Relaxed surfaces of Ni2K2Si2O7 (P-31m)

Miller indices refer to the conventional cell with roughly a = 5.0 Å, c = 6.5 Å. A slab's termination, or an adsorbate's site, needn't be the most stable one. Unless it was free, the lattice is the bulk crystal's, which may come from another functional.

A (10-10) slab (8 K, 8 Ni, 28 O and 8 Si atoms), relaxed in r2SCAN:
52
Lattice="5.0523 0 0 -0.0027 6.5493 0 0 0 31.5961" pbc="T T F"
K -0.001 3.275 7.303
O 1.502 1.27 7.938
O 3.548 5.279 7.938
Ni 0 0 8.137
O 3.998 1.216 9.192
Si 2.409 1.61 9.232
Si 2.641 4.94 9.232
O 1.051 5.333 9.192
O 2.525 3.275 9.344
O 1.69 1.165 10.638
K -0.001 3.275 10.552
O 3.359 5.384 10.638
Ni 0 0 10.771
K 2.525 3.275 12.133
Ni 2.526 0 12.166
O 4.258 1.191 12.242
O 0.792 5.358 12.242
O 1.58 1.186 13.615
Si 0.001 1.584 13.614
O -0.001 3.275 13.617
Si 5.049 4.965 13.614
O 3.469 5.363 13.615
O 4.258 1.187 14.981
O 0.791 5.362 14.981
Ni 2.526 0 15.071
K 2.525 3.275 15.062
Ni 0 0 16.525
K -0.001 3.275 16.534
O 1.732 1.187 16.615
O 3.317 5.362 16.615
O 4.106 1.186 17.981
Si 2.527 1.584 17.982
O 2.525 3.275 17.979
Si 2.523 4.965 17.982
O 0.943 5.363 17.981
Ni 0 0 19.43
O 1.731 1.191 19.354
O 3.318 5.358 19.354
K -0.001 3.275 19.463
Ni 2.526 0 20.825
O 4.217 1.165 20.958
K 2.525 3.275 21.044
O 0.833 5.384 20.958
O -0.001 3.275 22.252
O 1.472 1.216 22.404
Si 4.935 1.61 22.364
Si 0.115 4.94 22.364
O 3.578 5.333 22.404
Ni 2.526 0 23.459
O 4.028 1.27 23.658
O 1.022 5.279 23.658
K 2.525 3.275 24.293

A (10-11) slab (12 K, 12 Ni, 42 O and 12 Si atoms), relaxed in r2SCAN with the first 26 atoms held:
78
Lattice="8.2732 0 0 3.0869 9.6177 0 0 0 27.4345" pbc="T T F"
O 5.307 4.433 12.38
O 6.85 9.241 12.38
K 2.593 4.472 12.505
K 4.137 9.28 12.505
O 8.153 4.352 12.557
O 9.696 9.16 12.557
Si 7.98 2.745 12.775
Si 9.523 7.554 12.775
Ni 5.186 0.99 13.112
Ni 6.73 5.799 13.112
O 1.05 2.314 13.717
O 3.669 2.305 13.737
O 6.704 2.323 13.698
O 2.593 7.123 13.717
O 5.212 7.114 13.737
O 8.247 7.132 13.698
Ni 5.186 3.638 14.323
Ni 6.73 8.447 14.323
Si 2.393 1.883 14.66
Si 3.936 6.692 14.66
K 7.779 0.156 14.93
O 2.22 0.277 14.877
K 9.323 4.965 14.93
O 3.763 5.085 14.877
O 5.066 0.195 15.055
O 6.609 5.004 15.055
K 2.636 1.467 6.952
K 4.18 6.276 6.952
O 2.968 3.84 7.693
O 4.512 8.649 7.693
O 1.147 1.325 9.001
O 2.69 6.133 9.001
Si 2.713 4.506 9.101
Si 4.257 9.314 9.101
Ni 8.293 2.687 9.708
Ni 9.836 7.496 9.708
O 1.345 4.096 9.964
O 2.889 8.904 9.964
O 6.772 3.976 10.089
O 8.316 8.785 10.088
O 4.005 4.08 10.167
O 5.548 8.889 10.167
Ni 6.636 0.499 10.8
Ni 8.18 5.308 10.8
K 2.758 1.805 11.022
Si 5.418 3.602 10.953
K 4.301 6.614 11.022
Si 6.962 8.411 10.953
O 5.329 1.98 11.183
O 6.873 6.789 11.182
O 8.128 1.823 11.448
O 9.671 6.632 11.448
O 2.245 2.805 15.986
O 3.788 7.614 15.986
O 5.043 2.648 16.252
O 6.587 7.457 16.252
K 7.615 2.823 16.413
K 9.158 7.632 16.413
Si 4.954 1.026 16.481
Si 6.498 5.835 16.481
Ni 3.736 4.129 16.634
Ni 5.28 8.938 16.634
O 6.368 0.548 17.268
O 3.6 0.652 17.346
O 7.911 5.357 17.268
O 5.144 5.461 17.346
O 0.754 0.533 17.47
O 2.298 5.341 17.47
Ni 2.08 1.941 17.727
Ni 3.623 6.75 17.727
Si 7.659 0.122 18.334
Si 9.202 4.931 18.333
O 9.226 3.304 18.434
O 10.769 8.112 18.434
O 7.404 0.788 19.742
O 8.948 5.597 19.742
K 7.736 3.161 20.482
K 9.28 7.97 20.482

A (20-21) slab (20 K, 20 Ni, 70 O and 20 Si atoms), relaxed in r2SCAN:
130
Lattice="10.101 0 0 -2.5297 13.8114 0 0 0 27.7822" pbc="T T F"
K 2.136 12.925 7.103
K 7.186 12.925 7.103
O -0.587 13.617 7.801
O 4.463 13.617 7.801
Si 2.577 0.02 9.223
Si 7.628 0.02 9.223
O 4.093 0.614 9.168
O 9.143 0.614 9.168
O 1.193 10.016 9.152
O 6.243 10.016 9.152
Ni 2.593 8.807 9.702
Ni 7.644 8.807 9.702
K 2.342 5.418 9.936
K 7.392 5.418 9.936
O -1.029 7.433 9.938
O 4.022 7.433 9.938
O 0.149 12.323 10.008
O 5.199 12.323 10.008
Ni -0.002 1.759 10.297
Ni 5.048 1.758 10.298
Si 0.251 10.658 10.282
Si 5.302 10.658 10.282
O 1.762 0.943 10.352
O 6.812 0.943 10.352
O -1.294 10.171 10.445
O 3.756 10.171 10.445
K 2.65 12.48 10.736
K 7.7 12.48 10.735
O 0.768 3.44 11.112
O 5.819 3.44 11.112
O 1.49 7.875 11.07
O 6.54 7.875 11.07
Si -0.094 7.5 11.248
Si 4.956 7.5 11.248
Ni 2.469 2.315 11.64
Ni 7.519 2.315 11.64
O 0.022 5.901 11.807
O 5.073 5.901 11.807
O 0.964 10.593 11.78
O 6.015 10.593 11.78
O 4.205 1.233 11.994
O 9.256 1.233 11.994
Ni 2.622 9.5 12.228
Ni 7.672 9.5 12.228
O 3.426 3.926 12.325
O 8.476 3.926 12.325
Si -0.034 4.308 12.268
Si 5.017 4.308 12.268
O -0.772 8.307 12.515
O 4.279 8.307 12.515
K 0.027 13.022 12.494
K 5.078 13.022 12.494
K 2.496 6.339 13.077
K 7.547 6.339 13.077
O -1.645 11.08 13.243
O 3.405 11.08 13.243
O 1.531 1.652 13.261
O 6.581 1.652 13.261
Si -0.044 1.268 13.417
Si 5.007 1.268 13.417
Ni 0.088 9.907 13.509
Ni 5.138 9.907 13.509
O 0.716 4.293 13.722
O 5.766 4.293 13.722
O 2.518 13.48 13.891
O 7.568 13.48 13.891
O 1.799 8.855 14.06
O 6.85 8.855 14.06
Ni 2.427 3.241 14.274
Ni 7.478 3.241 14.274
Si 2.559 11.88 14.365
Si 7.609 11.88 14.365
O 4.16 2.068 14.539
O 9.211 2.069 14.539
O 0.984 11.496 14.521
O 6.035 11.496 14.521
K 0.019 6.809 14.706
K 5.069 6.809 14.706
K 2.488 0.126 15.288
K 7.538 0.126 15.288
O 3.287 4.841 15.267
O 8.337 4.841 15.267
Si 2.549 8.84 15.514
Si 7.599 8.84 15.514
O -0.911 9.222 15.458
O 4.14 9.222 15.458
Ni -0.107 3.649 15.555
Ni 4.944 3.649 15.555
O -1.69 11.915 15.788
O 3.36 11.915 15.788
O 1.551 2.556 16.003
O 6.601 2.556 16.003
O 2.493 7.247 15.976
O 7.543 7.247 15.976
Ni 0.046 10.833 16.142
Ni 5.097 10.833 16.142
Si 2.609 5.648 16.534
Si 7.66 5.648 16.534
O 1.025 5.273 16.713
O 6.076 5.273 16.713
O 1.747 9.708 16.67
O 6.797 9.708 16.67
K 4.916 0.668 17.047
K 9.966 0.668 17.047
O 3.809 2.978 17.337
O 8.86 2.978 17.337
O 0.753 12.205 17.43
O 5.804 12.205 17.43
Si 2.264 2.49 17.5
Si 7.314 2.49 17.5
Ni 2.517 11.39 17.485
Ni 7.568 11.39 17.485
O 2.366 0.825 17.774
O 7.417 0.825 17.775
O 3.544 5.716 17.845
O 8.594 5.715 17.845
K 0.173 7.73 17.846
K 5.224 7.73 17.846
Ni -0.078 4.341 18.08
Ni 4.972 4.341 18.08
O 1.322 3.132 18.63
O 6.373 3.132 18.63
O -1.578 12.534 18.614
O 3.473 12.534 18.614
Si -0.062 13.128 18.559
Si 4.988 13.128 18.559
O 0.573 13.343 19.981
O 5.623 13.343 19.981
K 0.38 0.223 20.679
K 5.43 0.223 20.679
